Relaxed structures from a DFT study of the reaction GeH3* → GeH* + H2(g) (elimination from an adsorbed fragment; the group's H leaves with one of its own H atoms) at the two atoms of one dimer (Ge-GeH3 and Ge-H) on otherwise H-covered Si(001)-2×1

They can include metastable forms and reference structures, such as a clean host or a free molecule. Learned potentials proposed many of the starting structures, and made any amorphous part.

A slab (Ge3H50Si110), relaxed in r2SCAN+rVV10 with the first 64 atoms held:
163
Lattice="15.3748 0 0 0 15.3748 0 0 0 25" pbc="T T F"
H 1.922 0.789 6
H 5.766 0.789 6
H 9.609 0.789 6
H 13.453 0.789 6
H 1.922 3.055 6
H 5.766 3.055 6
H 9.609 3.055 6
H 13.453 3.055 6
H 1.922 4.633 6
H 5.766 4.633 6
H 9.609 4.633 6
H 13.453 4.633 6
H 1.922 6.899 6
H 5.766 6.899 6
H 9.609 6.899 6
H 13.453 6.899 6
H 1.922 8.476 6
H 5.766 8.476 6
H 9.609 8.476 6
H 13.453 8.476 6
H 1.922 10.742 6
H 5.766 10.742 6
H 9.609 10.742 6
H 13.453 10.742 6
H 1.922 12.32 6
H 5.766 12.32 6
H 9.609 12.32 6
H 13.453 12.32 6
H 1.922 14.586 6
H 5.766 14.586 6
H 9.609 14.586 6
H 13.453 14.586 6
Si 1.922 1.922 6.968
Si 5.766 1.922 6.968
Si 9.609 1.922 6.968
Si 13.453 1.922 6.968
Si 1.922 5.766 6.968
Si 5.766 5.766 6.968
Si 9.609 5.766 6.968
Si 13.453 5.766 6.968
Si 1.922 9.609 6.968
Si 5.766 9.609 6.968
Si 9.609 9.609 6.968
Si 13.453 9.609 6.968
Si 1.922 13.453 6.968
Si 5.766 13.453 6.968
Si 9.609 13.453 6.968
Si 13.453 13.453 6.968
Si 0 1.922 8.327
Si 3.844 1.922 8.327
Si 7.687 1.922 8.327
Si 11.531 1.922 8.327
Si 0 5.766 8.327
Si 3.844 5.766 8.327
Si 7.687 5.766 8.327
Si 11.531 5.766 8.327
Si 0 9.609 8.327
Si 3.844 9.609 8.327
Si 7.687 9.609 8.327
Si 11.531 9.609 8.327
Si 0 13.453 8.327
Si 3.844 13.453 8.327
Si 7.687 13.453 8.327
Si 11.531 13.453 8.327
Si 3.876 0 9.683
Si 7.654 0 9.683
Si 11.565 0 9.683
Si 15.342 0 9.684
Si 3.876 3.843 9.683
Si 7.655 3.844 9.684
Si 11.563 3.843 9.683
Si 15.343 3.843 9.683
Si 3.877 7.687 9.685
Si 7.656 7.687 9.687
Si 11.562 7.687 9.686
Si 15.341 7.688 9.685
Si 3.876 11.532 9.683
Si 7.655 11.531 9.684
Si 11.564 11.532 9.683
Si 15.343 11.532 9.683
Si 1.922 0 10.958
Si 9.61 0 10.955
Si 1.922 3.843 10.958
Si 9.609 3.844 10.959
Si 1.922 7.687 10.959
Si 9.609 7.687 10.966
Si 1.922 11.531 10.958
Si 9.61 11.531 10.959
Si 5.764 0 11.124
Si 13.453 0 11.125
Si 5.764 3.842 11.124
Si 13.454 3.84 11.122
Si 5.767 7.687 11.129
Si 13.451 7.687 11.128
Si 5.764 11.532 11.124
Si 13.454 11.534 11.122
Si 1.922 1.922 12.274
Si 9.609 1.921 12.272
Si 1.922 5.765 12.275
Si 9.609 5.763 12.28
Si 1.922 9.609 12.274
Si 9.61 9.612 12.28
Si 1.922 13.453 12.274
Si 9.609 13.454 12.272
Si 5.764 1.921 12.526
Si 13.453 1.921 12.527
Si 5.763 5.762 12.528
Si 13.454 5.759 12.524
Si 5.763 9.612 12.528
Si 13.455 9.616 12.524
Si 5.764 13.453 12.526
Si 13.453 13.454 12.526
Si 0.109 1.921 13.767
Si 3.734 1.922 13.768
Si 7.796 1.916 13.764
Si 11.421 1.916 13.765
Si 7.792 5.744 13.765
Si 11.428 5.737 13.765
Si 0.108 5.762 13.766
Si 3.733 5.765 13.77
Si 0.108 9.611 13.765
Si 3.733 9.609 13.771
Si 7.793 9.631 13.764
Si 11.428 9.637 13.765
Si 0.109 13.452 13.767
Si 3.734 13.452 13.768
Si 7.796 13.458 13.764
Si 11.421 13.458 13.765
Si 0.717 0 14.986
Si 3.126 0 14.987
Si 8.404 0 14.986
Si 10.812 0 14.987
Si 0.717 3.843 14.988
Si 3.125 3.843 14.989
Si 8.402 3.83 14.989
Si 10.811 3.829 14.991
Si 0.71 7.687 14.982
Si 3.116 7.687 14.986
Ge 8.361 7.688 15.045
Ge 10.855 7.687 15.023
Si 0.717 11.531 14.987
Si 3.125 11.532 14.989
Si 8.402 11.545 14.989
Si 10.812 11.545 14.991
H 0.181 -0.001 16.38
H 3.661 0 16.381
H 7.866 0 16.379
H 11.35 0 16.379
H 0.18 3.843 16.381
H 3.66 3.843 16.383
H 7.863 3.826 16.382
H 11.35 3.831 16.384
H 0.174 7.686 16.376
H 3.635 7.687 16.386
H 0.18 11.53 16.381
H 3.66 11.532 16.383
H 7.863 11.547 16.381
H 11.35 11.543 16.384
H 11.409 7.687 16.457
H 5.994 7.717 17.304
Ge 7.52 7.688 17.307
H 7.99 6.433 18.035
H 8.037 8.915 18.052

A slab (Ge3H48Si110), relaxed in r2SCAN+rVV10 with the first 64 atoms held:
161
Lattice="15.3748 0 0 0 15.3748 0 0 0 25" pbc="T T F"
H 1.922 0.789 6
H 5.766 0.789 6
H 9.609 0.789 6
H 13.453 0.789 6
H 1.922 3.055 6
H 5.766 3.055 6
H 9.609 3.055 6
H 13.453 3.055 6
H 1.922 4.633 6
H 5.766 4.633 6
H 9.609 4.633 6
H 13.453 4.633 6
H 1.922 6.899 6
H 5.766 6.899 6
H 9.609 6.899 6
H 13.453 6.899 6
H 1.922 8.476 6
H 5.766 8.476 6
H 9.609 8.476 6
H 13.453 8.476 6
H 1.922 10.742 6
H 5.766 10.742 6
H 9.609 10.742 6
H 13.453 10.742 6
H 1.922 12.32 6
H 5.766 12.32 6
H 9.609 12.32 6
H 13.453 12.32 6
H 1.922 14.586 6
H 5.766 14.586 6
H 9.609 14.586 6
H 13.453 14.586 6
Si 1.922 1.922 6.968
Si 5.766 1.922 6.968
Si 9.609 1.922 6.968
Si 13.453 1.922 6.968
Si 1.922 5.766 6.968
Si 5.766 5.766 6.968
Si 9.609 5.766 6.968
Si 13.453 5.766 6.968
Si 1.922 9.609 6.968
Si 5.766 9.609 6.968
Si 9.609 9.609 6.968
Si 13.453 9.609 6.968
Si 1.922 13.453 6.968
Si 5.766 13.453 6.968
Si 9.609 13.453 6.968
Si 13.453 13.453 6.968
Si 0 1.922 8.327
Si 3.844 1.922 8.327
Si 7.687 1.922 8.327
Si 11.531 1.922 8.327
Si 0 5.766 8.327
Si 3.844 5.766 8.327
Si 7.687 5.766 8.327
Si 11.531 5.766 8.327
Si 0 9.609 8.327
Si 3.844 9.609 8.327
Si 7.687 9.609 8.327
Si 11.531 9.609 8.327
Si 0 13.453 8.327
Si 3.844 13.453 8.327
Si 7.687 13.453 8.327
Si 11.531 13.453 8.327
Si 3.878 0.001 9.683
Si 7.654 0 9.682
Si 11.569 0.001 9.679
Si 15.347 0.001 9.681
Si 3.883 3.844 9.685
Si 7.658 3.844 9.686
Si 11.575 3.839 9.674
Si 15.352 3.843 9.681
Si 3.878 7.689 9.689
Si 7.653 7.688 9.689
Si 11.561 7.692 9.688
Si 15.343 7.688 9.685
Si 3.865 11.534 9.679
Si 7.649 11.529 9.688
Si 11.543 11.523 9.697
Si 15.338 11.533 9.68
Si 9.625 3.825 10.942
Si 9.614 15.366 10.946
Si 1.925 0.003 10.958
Si 1.93 3.849 10.96
Si 1.922 7.69 10.962
Si 9.606 7.675 10.971
Si 1.915 11.535 10.958
Si 9.585 11.495 10.995
Si 5.765 0.007 11.125
Si 13.46 0.003 11.117
Si 13.462 3.837 11.113
Si 5.77 3.857 11.132
Si 5.768 7.696 11.137
Si 13.453 7.688 11.124
Si 5.75 11.545 11.115
Si 13.447 11.538 11.115
Si 1.928 1.926 12.273
Si 9.617 1.91 12.266
Si 9.643 5.738 12.255
Si 1.933 5.769 12.279
Si 1.911 9.615 12.275
Si 9.582 9.561 12.343
Si 9.614 13.449 12.264
Si 1.923 13.456 12.274
Si 5.768 1.929 12.528
Si 13.462 1.92 12.52
Si 5.77 5.777 12.545
Si 13.468 5.753 12.509
Si 5.738 9.636 12.52
Si 13.452 9.621 12.514
Si 5.761 13.461 12.525
Si 13.461 13.46 12.516
Si 7.836 5.728 13.724
Si 7.802 13.483 13.75
Si 0.114 1.925 13.765
Si 3.738 1.928 13.77
Si 7.805 1.919 13.759
Si 11.432 1.912 13.756
Si 11.452 5.729 13.752
Si 0.11 5.763 13.757
Si 3.736 5.78 13.79
Si 0.095 9.618 13.762
Si 3.716 9.615 13.776
Si 11.437 9.636 13.774
Si 7.72 9.66 13.838
Si 0.11 13.458 13.764
Si 3.733 13.456 13.771
Si 11.433 13.467 13.75
Si 0.718 0.004 14.985
Si 3.126 0.006 14.988
Si 8.414 0.01 14.983
Si 10.821 0.001 14.981
Si 0.717 3.848 14.985
Si 3.126 3.848 14.992
Si 8.425 3.829 14.974
Si 10.831 3.824 14.983
Si 0.686 7.691 14.974
Si 3.091 7.698 14.999
Ge 10.931 7.676 15.04
Si 0.707 11.537 14.986
Si 3.116 11.538 14.993
Si 8.435 11.595 14.987
Si 10.838 11.561 14.981
Ge 8.45 7.547 15.143
H 5.789 7.671 15.253
Ge 6.604 8.763 16.09
H 0.18 0.004 16.378
H 3.66 0.004 16.382
H 7.874 0.002 16.375
H 0.176 3.847 16.377
H 3.655 3.839 16.388
H 11.372 3.825 16.374
H 7.879 3.851 16.363
H 0.135 7.686 16.362
H 3.549 7.71 16.419
H 0.165 11.539 16.377
H 3.647 11.536 16.388
H 7.939 11.641 16.392
H 11.372 11.563 16.375
H 11.362 15.371 16.373
H 11.527 7.659 16.455
